Relaxed structures: amorphous Ge47S33Te20

A learned potential made each cell by melting and quenching, and DFT then relaxed it at 0 K.

A cell of the glass, with its volume free (Ge47S33Te20), relaxed in r2SCAN+rVV10:
100
Lattice="13.8795 0 0 0 13.8795 0 0 0 13.8795" pbc="T T T"
Te 9.558 5.803 0.465
Ge 4.612 2.25 1.091
Ge 1.202 6.292 1.209
Ge 2.676 8.48 1.275
Te 10.089 0.659 1.424
Ge 10.616 9.053 1.409
Ge 1.618 10.797 1.586
Te 7.155 11.295 1.645
S 12.882 3.859 1.746
Ge 7.639 4.445 1.661
S 3.393 12.265 1.65
Ge 6.551 8.717 1.821
S 11.267 11.15 1.751
S 6.448 0.979 1.959
Ge 2.348 2.886 2.242
Ge 11.424 5.44 2.3
Ge 8.328 2.23 2.483
S 2.787 5.225 2.739
Te 12.468 7.783 2.811
Ge 8.732 8.34 2.913
Ge 4.973 11.492 3.342
Ge 9.791 12.106 3.286
Te 4.379 8.72 3.35
Te 6.48 5.397 3.784
S 0.953 10.676 3.785
S 10.327 4.661 4.123
S 0.046 0.405 4.251
S 3.289 2.283 4.288
Ge 8.834 6.344 4.38
S 8.76 9.948 4.547
Ge 8.596 1.864 4.913
S 11.459 12.197 4.902
S 0.147 3.894 5.027
Ge 2.073 5.157 5.055
Ge 1.067 12.473 5.106
Te 7.662 13.264 5.146
Ge 1.292 1.99 5.211
S 3.249 12.99 5.396
Te 1.027 7.581 5.593
S 10.726 1.71 5.788
Ge 12.262 6.759 6.155
S 7.819 3.275 6.409
Ge 9.677 9.092 6.42
S 8.897 6.98 6.545
Te 4.96 10.054 6.633
Ge 10.413 13.219 6.559
S 11.866 9.02 6.823
S 0.513 11.626 7.101
Ge 3.398 4.31 7.158
Ge 3.287 0.307 7.295
S 5.187 1.539 7.256
Te 5.476 6.105 7.307
S 1.491 1.608 7.425
Ge 6.638 13.705 7.509
Ge 9.677 2.701 7.681
Ge 2.15 7.56 8.025
S 9.05 10.424 8.098
Ge 12.456 12.263 8.146
S 12.361 5.518 8.28
Ge 5.285 11.85 8.437
S 1.972 5.405 8.628
Ge 4.54 8.283 8.553
Ge 10.033 5.059 8.794
Te 8.717 0.44 9.027
S 3.384 12.894 9.087
Ge 11.205 10.118 9.188
Te 0.426 8.731 9.616
S 7.259 3.734 9.74
Ge 5.002 4.604 9.676
Ge 11.806 2.183 9.799
Ge 6.97 9.069 9.868
S 13.59 13.201 9.911
S 0.045 2.996 10.266
Ge 12.975 6.568 10.279
S 6.155 11.193 10.356
Ge 6.723 1.556 10.607
S 10.601 3.982 10.812
Te 10.59 7.596 10.956
S 5.452 6.419 11.066
Ge 12.007 0.085 11.4
Ge 3.289 7.299 11.363
Ge 1.726 0.454 11.543
Ge 8.289 4.219 11.833
Ge 13.591 4.594 11.85
Te 10.455 11.719 11.833
Te 2.089 11.603 11.983
S 8.355 1.874 12.34
Te 7.814 9.338 12.454
Te 4.333 0.851 12.782
Te 2.24 5.029 12.768
Ge 11.328 9.308 12.841
S 13.532 9.088 13.052
S 4.094 8.706 13.289
Ge 4.46 11.928 13.367
Te 13.597 0.794 13.5
Ge 12.061 3.195 13.533
Ge 6.216 7.513 13.526
Ge 13.817 11.391 13.651
Ge 7.747 0.041 13.831
Te 5.727 4.334 13.792

A cell of the glass, with its volume free (Ge47S33Te20), relaxed in r2SCAN+rVV10:
100
Lattice="13.8464 0 0 0 13.8464 0 0 0 13.8464" pbc="T T T"
Ge 1.785 6.523 0.036
S 8.545 2.157 0.245
S 11.895 3.325 0.295
Te 13.628 11.167 0.403
Ge 10.997 10.784 0.579
Ge 7.814 4.209 0.73
Ge 5.844 11.855 0.761
Ge 9.241 12.686 0.76
S 6.995 8.17 1.055
S 9.599 5.425 1.198
S 2.868 4.865 1.309
Ge 13.723 13.601 1.262
Te 3.224 8.533 1.352
Ge 1.395 3.22 1.603
Te 12.779 7.053 1.552
S 6.112 13.822 1.823
Ge 8.833 7.376 2.093
Ge 10.912 8.773 2.085
S 2.891 1.692 2.343
S 6.347 3.72 2.346
Ge 6.432 9.963 2.311
Te 11.525 0.753 2.364
Ge 1.201 10.012 2.866
S 2.828 11.775 2.918
Ge 1.712 13.694 2.93
Te 8.529 11.298 3.186
Ge 13.192 2.796 3.319
Ge 4.205 7.219 3.393
Ge 6.162 5.622 3.527
S 1.088 5.222 4.049
Ge 6.585 13.183 4.023
S 8.14 6.564 4.066
S 11.676 4.227 4.277
S 12.733 11.293 4.33
Ge 11.593 9.307 4.395
Ge 10.972 12.842 4.46
S 8.042 1.288 4.641
Te 5.318 9.271 4.56
Ge 5.626 2.122 5.088
Ge 2.677 6.384 5.134
S 1.303 13.716 5.132
Ge 13.153 5.555 5.347
Ge 13.714 1.563 5.385
S 5.96 4.555 5.573
Te 1.596 8.703 5.733
S 11.723 0.628 6.032
Ge 12.939 7.955 5.954
Te 9.685 9.598 6.209
Ge 4.664 12.29 6.539
S 6.905 11.482 6.682
Ge 8.907 6.934 6.849
Ge 8.273 1.083 6.939
Te 3.114 2.809 6.992
Ge 4.089 5.345 6.986
Ge 0.587 2.788 7.367
S 6.171 1.903 7.474
S 13.686 4.913 7.485
Te 13.662 11.539 7.534
Te 9.665 3.235 7.57
S 6.772 7.603 7.835
Ge 11.871 9.098 8.016
Ge 8.611 12.577 7.957
Te 3.997 10.213 8.209
Ge 11.783 13.431 8.238
Ge 5.151 13.814 8.493
Ge 6.64 9.923 8.727
Te 10.591 6.728 9.07
Te 13.432 1.443 9.445
Ge 11.992 3.959 9.604
Ge 8.347 4.256 9.734
S 6.996 12.969 9.661
Ge 13.784 8.641 9.867
S 3.708 0.672 10.035
Te 4.365 4.949 10.134
Ge 6.799 6.765 10.107
S 2.194 7.764 10.156
Te 0.342 11.303 10.27
Ge 8.933 8.352 10.479
S 10.158 10.403 10.464
S 7.114 2.404 10.627
Ge 3.076 9.992 10.786
S 10.141 4.107 11.351
Te 0.433 4.551 11.414
Te 5.448 8.672 11.689
Te 10.761 0.036 11.781
Ge 7.572 0.147 11.786
Ge 4.96 0.316 11.927
Ge 5.653 3.55 11.889
Ge 3.505 6.81 11.866
S 13.05 8.417 12.087
Ge 11.038 9.539 12.319
S 9.679 7.758 12.637
Ge 10.368 2.34 12.755
Ge 11.882 6.279 12.837
S 6.655 5.237 12.969
S 0.415 0.653 13.094
S 4.474 2.21 13.163
S 7.646 11.558 13.235
Te 3.701 12.172 13.168
Ge 0.115 2.87 13.352

A cell of the glass, with its volume free (Ge47S33Te20), relaxed in r2SCAN+rVV10:
100
Lattice="13.9433 0 0 0 13.9433 0 0 0 13.9433" pbc="T T T"
Ge 6.501 2.291 0.238
Ge 6.097 10.89 0.332
Te 2.509 8.855 0.84
Ge 1.087 0.639 0.91
Te 12.833 11.696 0.952
Ge 1.647 12.109 0.962
S 6.62 5.752 1.072
Te 3.141 2.182 1.275
Ge 8.917 5.247 1.347
S 6.63 9.014 1.459
S 1.364 5.293 1.62
Ge 13.209 5.921 1.683
Te 4.549 12.344 1.836
S 11.736 4.316 2.205
S 13.465 1.513 2.264
S 9.992 13.822 2.284
S 6.753 1.917 2.467
Ge 12.219 13.645 2.567
S 9.305 6.922 2.866
Ge 3.602 10.053 2.97
Ge 8.229 3.519 3.126
Ge 2.054 3.734 3.324
S 12.814 7.236 3.504
S 4.062 4.937 3.593
Ge 11.061 5.855 3.74
S 9.519 10.695 3.831
Ge 5.888 9.903 4.001
Te 1.378 11.092 4.03
S 9.898 2.521 4.271
Ge 4.136 1.352 4.43
Ge 10 12.87 4.453
S 12.323 13.005 4.665
Te 2.159 7.38 4.774
S 7.149 4.73 4.861
S 6.107 7.972 5.205
Te 6.168 13.718 5.189
S 2.254 0.485 5.377
Ge 4.881 3.876 5.425
Ge 10.631 4.221 5.603
Ge 0.526 5.118 5.799
Ge 5.095 11.446 5.832
Ge 0.23 8.912 5.902
Ge 9.35 10.121 5.954
Ge 2.674 12.317 6.029
S 9.613 7.891 6.058
Ge 4.245 7.548 6.315
Te 12.439 2.887 6.845
Ge 8.488 4.443 6.78
S 13.05 6.782 6.777
Ge 9.957 13.666 6.989
Ge 7.221 10.698 7.144
S 4.796 5.571 7.239
Te 11.237 11.252 7.375
Te 7.512 2.161 7.585
S 1.675 4.419 7.803
S 3.939 9.108 7.899
Ge 1.672 9.305 7.934
Te 1.167 11.912 8.142
S 7.994 12.675 8.079
Ge 9.183 7.74 8.23
Ge 3.842 1.572 8.277
S 8.237 5.738 8.58
S 7.609 9.255 8.926
Ge 13.113 6.467 9.025
Te 1.108 1.06 9.163
Ge 13.82 3.87 9.188
Ge 3.28 5.432 9.332
Te 11.248 8.205 9.731
Ge 9.306 11.488 9.73
S 4.393 3.29 9.782
S 4.535 13.766 9.766
Ge 8.205 1.669 10.051
Te 1.11 7.959 10.078
Te 10.369 0.238 10.361
Ge 6.375 0.18 10.962
S 7.14 11.973 11.131
Te 13.57 11.366 11.209
S 3.343 10.901 11.3
Ge 2.074 0.653 11.529
Ge 8.614 3.491 11.645
S 6.891 4.893 11.613
S 10.622 4.446 11.675
Te 1.623 4.656 11.848
Te 4.91 7.611 11.82
Ge 3.527 2.789 11.949
Ge 8.752 7.878 11.922
Ge 1.84 12.206 12.331
Ge 12.441 13.212 12.715
S 0.047 1.141 12.778
Ge 4.218 9.801 13.027
S 5.657 0.45 13.138
Ge 10.139 6.152 13.127
Te 9.873 10.003 13.12
Ge 9.936 0.045 13.18
Ge 8.138 11.969 13.228
Ge 5.385 4.308 13.276
Te 12.576 7.114 13.434
Ge 3.328 6.019 13.574
S 8.706 2.452 13.671
Ge 6.956 7.586 13.654

A cell of the glass, with its volume free (Ge47S33Te20), relaxed in r2SCAN+rVV10:
100
Lattice="13.8789 0 0 0 13.8789 0 0 0 13.8789" pbc="T T T"
Te 6.734 4.951 0.133
S 13.52 9.25 0.249
S 2.994 5.141 0.296
Ge 1.057 6.691 0.273
S 0.341 2.495 0.493
Ge 11.842 3.097 0.641
Ge 4.845 10.357 0.702
Ge 8.88 3.273 0.897
Te 10.579 12.069 0.869
S 9.155 7.942 1.085
Ge 6.161 0.388 1.512
Ge 4.653 6.324 1.532
Te 2.811 11.779 1.593
Ge 0.094 0.44 1.721
S 4.469 2.193 1.691
Ge 10.874 6.579 1.751
Ge 1.719 3.763 2.029
S 2.124 8.092 2.023
Ge 0.679 9.991 2.206
S 0.029 5.373 2.321
S 7.837 1.876 2.521
Te 6.271 9.889 2.822
Ge 7.666 7.014 2.865
Te 11.625 0.974 3.065
Ge 6.148 3.475 3.094
Te 9.599 4.748 3.129
S 11.893 7.9 3.261
Ge 9.907 10.525 3.588
Ge 1.072 6.824 3.872
S 2.997 5.396 4.04
Ge 3.755 10.662 4.01
S 8.473 12.488 4.262
Te 1.991 1.513 4.357
S 4.854 12.781 4.471
Te 12.306 10.973 5.007
Ge 11.037 6.597 5.119
Te 8.808 8.295 5.128
Ge 12.149 13.662 5.37
Ge 6.616 11.613 5.643
Te 5.797 2.259 5.681
Te 13.174 3.737 5.73
S 1.68 12.035 5.763
S 5.947 5.986 5.964
Ge 3.699 6.087 5.987
Ge 6.106 8.449 5.986
Ge 9.67 13.429 5.98
Ge 3.287 13.747 5.953
Ge 0.279 1.356 6.388
S 3.117 8.213 6.391
S 9.509 4.177 6.764
Ge 7.865 1.101 6.878
S 12.329 7.601 7.003
S 9.312 11.578 7.372
S 3.063 4.638 7.547
S 6.424 13.305 7.514
Ge 11.479 3.573 7.623
Ge 12.242 9.98 7.682
Ge 1.836 11.454 7.88
Ge 5.775 4.449 7.98
Ge 2.551 1.31 8.129
S 6.337 8.583 8.289
Ge 4.104 8.708 8.43
S 11.253 1.526 8.5
Ge 8.268 4.997 8.512
S 0.558 9.809 8.53
S 3.944 10.971 8.478
Ge 1.335 5.686 8.803
Ge 11.391 6.825 8.953
Ge 7.464 11.783 8.994
Ge 9.035 1.722 9.054
S 9.193 7.043 9.06
S 1.389 13.305 9.132
Ge 10.856 11.827 9.275
Te 5.009 1.806 9.539
S 12.009 4.755 9.465
Ge 3.091 7.093 10.032
S 8.677 3.541 10.277
S 9.532 10.203 10.405
S 12.403 8.084 10.492
Te 5.302 5.76 10.59
Te 8.976 13.518 10.611
Te 1.397 3.729 10.686
Ge 3.934 3.548 11.169
Ge 1.908 12.054 11.218
Ge 5.224 13.385 11.368
Te 12.986 12.315 11.622
Ge 10.651 8.801 11.789
Te 2.594 8.575 12.113
S 6.768 8.483 12.288
Te 2.928 0.228 12.593
Ge 8.95 6.939 12.642
S 11.285 1.712 12.726
Te 6.819 1.234 12.808
Ge 7.961 10.393 12.921
Ge 11.909 10.438 13.184
Te 11.678 5.643 13.337
S 6.114 11.762 13.334
Ge 5.013 3.031 13.455
Ge 4.798 8.138 13.509
Ge 12.309 13.849 13.721

A cell of the glass, with its volume free (Ge47S33Te20), relaxed in r2SCAN+rVV10:
100
Lattice="13.8905 0 0 0 13.8905 0 0 0 13.8905" pbc="T T T"
Ge 5.922 3.048 0.125
S 11.455 4.863 0.274
Te 2.867 7.377 0.678
Te 2.577 11.634 0.69
S 6.105 10.044 0.831
Ge 13.016 9.917 0.879
Ge 9.226 1.448 1.082
Ge 11.7 12.243 1.07
Ge 6.982 6.168 1.169
Ge 12.651 6.476 1.315
S 11.391 8.342 1.444
Ge 13.57 1.627 1.51
Ge 6.874 12.169 1.642
S 2.031 1.482 1.879
S 7.089 1.904 1.905
Ge 10.326 3.678 1.869
S 5.24 4.681 1.908
Ge 7.961 8.904 2.002
Ge 4.21 9.921 2.305
S 0.544 9.441 2.618
Ge 1.705 13.285 2.585
S 13.324 13.315 2.625
S 9.004 10.975 2.761
S 10.182 0.49 3.01
Te 8.757 5.393 3.18
Te 1.898 4.845 3.426
Ge 13.288 5.512 3.514
S 5.237 11.823 3.543
Ge 6.598 3.582 3.651
Ge 3.861 6.819 3.711
Te 12.158 3.158 3.76
S 6.741 8.458 3.966
Ge 12.554 9.526 4.019
S 4.128 1.414 4.544
Ge 8.612 11.561 4.918
Ge 2.393 13.818 4.932
Ge 9.318 0.074 5.018
Ge 6.412 10.449 4.957
S 4.907 5.42 5.371
Te 2.731 8.825 5.393
Te 12.607 7.072 5.497
S 0.855 1.381 5.618
Ge 2.573 3.006 5.622
S 8.072 1.759 5.779
Te 0.045 11.133 5.898
S 11.311 0.034 6.04
S 10.064 10.349 6.123
Ge 5.304 13.877 6.173
Ge 5.004 9.213 6.555
S 3.266 12.623 6.568
Ge 11.621 11.856 6.733
Ge 5.779 6.827 6.82
Ge 1.115 6.535 6.916
Te 7.982 5.476 7.202
S 5.217 1.51 7.946
S 0.452 4.323 7.965
Ge 7.455 1.376 8.051
Ge 1.69 10.239 8.119
Ge 2.332 2.876 8.259
Te 7.834 12.633 8.318
S 4.088 6.645 8.477
S 4.82 10.093 8.583
Ge 11.393 8.52 8.743
S 11.805 11.852 8.959
Te 0.286 8.028 9.1
Te 10.852 1.806 9.165
Te 8.108 9.019 9.19
Ge 8.608 6.449 9.519
Ge 10.095 13.215 9.467
Ge 3.732 4.615 9.603
S 10.866 6.231 9.639
Ge 8.51 2.842 9.83
Ge 13.073 3.749 9.92
Ge 3.702 12.872 9.867
Te 0.68 1.475 10.06
Ge 4.036 8.444 10.059
S 1.659 11.57 10.32
S 5.699 3.92 10.481
S 11.475 9.397 10.995
S 2.63 5.917 11.162
Ge 7.108 5.493 11.321
Ge 9.267 9.401 11.488
Te 5.26 11.32 11.582
Te 7.654 1.115 11.801
Ge 2.683 10.031 11.778
Ge 0.597 4.957 11.905
Ge 11.458 7.144 11.934
Ge 9.782 13.457 11.87
Te 3.866 0.916 11.963
Te 5.696 7.536 12.106
S 9.241 7.507 12.648
Ge 1.298 1.314 12.737
Te 12.17 0.058 12.847
S 0.068 9.036 12.87
Ge 4.013 5.446 13.09
Te 8.977 11.327 13.193
S 7.799 4.586 13.38
S 1.447 3.575 13.478
Ge 0.532 6.926 13.541
Ge 4.821 12.959 13.678

A cell of the glass, with its volume free (Ge47S33Te20), relaxed in r2SCAN+rVV10:
100
Lattice="13.892 0 0 0 13.892 0 0 0 13.892" pbc="T T T"
S 11.955 8.695 0.006
Ge 4.927 12.822 0.072
Ge 2.039 2.023 0.548
Te 1.253 6.276 0.549
S 9.96 11.764 0.526
S 13.759 11.879 0.522
S 8.79 1.115 1.027
S 5.181 1.02 1.199
Ge 6.66 6.432 1.547
Ge 13.445 7.945 1.544
S 3.047 12.009 1.517
Te 4.608 4.808 1.57
S 12.194 0.607 1.829
Ge 10.218 13.523 1.875
Te 8.905 5.206 1.977
S 12.563 4.084 2.131
Ge 4.337 8.675 2.378
Ge 2.043 0.021 2.464
Ge 2.949 6.594 2.558
Ge 10.291 8.975 2.732
S 0.944 9.306 2.676
Ge 13.616 11.18 2.653
Ge 0.913 3.477 2.865
S 6.219 11.875 3.006
S 11.986 7.178 3.074
S 6.372 8.031 3.137
Ge 5.857 0.221 3.16
Ge 11.349 2.273 3.247
Ge 4.138 11.022 3.278
S 11.634 10.852 3.496
S 0.669 12.738 3.934
S 9.484 13.269 3.978
Ge 8.511 3.523 4.113
Ge 7.967 1.036 4.319
Ge 1.442 5.67 4.267
Te 3.642 0.713 4.624
Te 13.438 2.274 4.956
Ge 8.169 6.808 5.048
S 9.502 8.934 5.008
Te 6.16 4.2 5.148
Ge 13.391 7.17 5.089
Ge 3.433 12.032 5.493
Ge 12.692 4.752 5.796
Te 9.942 4.722 6.028
Ge 11.575 9.105 6.148
S 2.076 9.288 6.274
S 5.425 11.505 6.416
Te 3.022 5.654 6.458
Ge 7.889 0.583 6.799
Te 11.488 11.86 6.852
Te 6.833 7.398 7.342
Ge 1.806 11.317 7.272
S 8.113 12.393 7.487
S 6.019 1.494 7.736
S 13.516 3.982 7.732
Ge 6.367 4.762 7.798
Te 10.129 1.512 7.878
Ge 2.175 7.722 7.939
S 10.658 7.765 7.854
S 13.801 7.501 8.109
Ge 8.704 9.166 8.45
Ge 13.516 11.741 8.45
Ge 5.175 11.697 8.642
Te 2.39 2.122 8.678
Ge 8.414 3.518 8.851
Ge 9.91 12.821 8.964
Ge 3.865 4.317 9.155
S 2.987 11.484 9.177
Ge 13.511 5.608 9.34
Te 13.393 0.263 9.364
Ge 5.694 0.046 9.463
S 9.797 5.1 9.925
Ge 11.53 7.886 10.04
Te 6.113 9.852 10.171
Ge 13.044 9.934 10.161
Ge 3.123 8.028 10.328
Ge 3.783 1.102 10.579
Ge 11.922 4.049 10.622
S 9.309 8.574 10.646
Te 1.955 5.564 10.742
Ge 7.366 2.469 10.895
S 7.387 0.201 10.953
Te 6.465 6.348 11.305
S 11.757 11.413 11.515
Te 1.205 9.446 11.627
Ge 8.402 10.607 11.62
S 10.724 0.898 11.695
Te 4.902 3.214 11.654
Ge 12.879 13.79 12.026
Ge 9.013 5.718 12.121
Te 2.657 13.624 12.483
S 12.017 5.278 12.65
S 8.361 3.393 12.77
S 0.109 2.285 13.079
Ge 10.175 2.098 13.442
Ge 6.53 7.849 13.4
S 8.038 9.43 13.638
Te 4.246 9.055 13.675
Ge 11.917 10.922 13.687
Ge 12.251 3.441 13.878
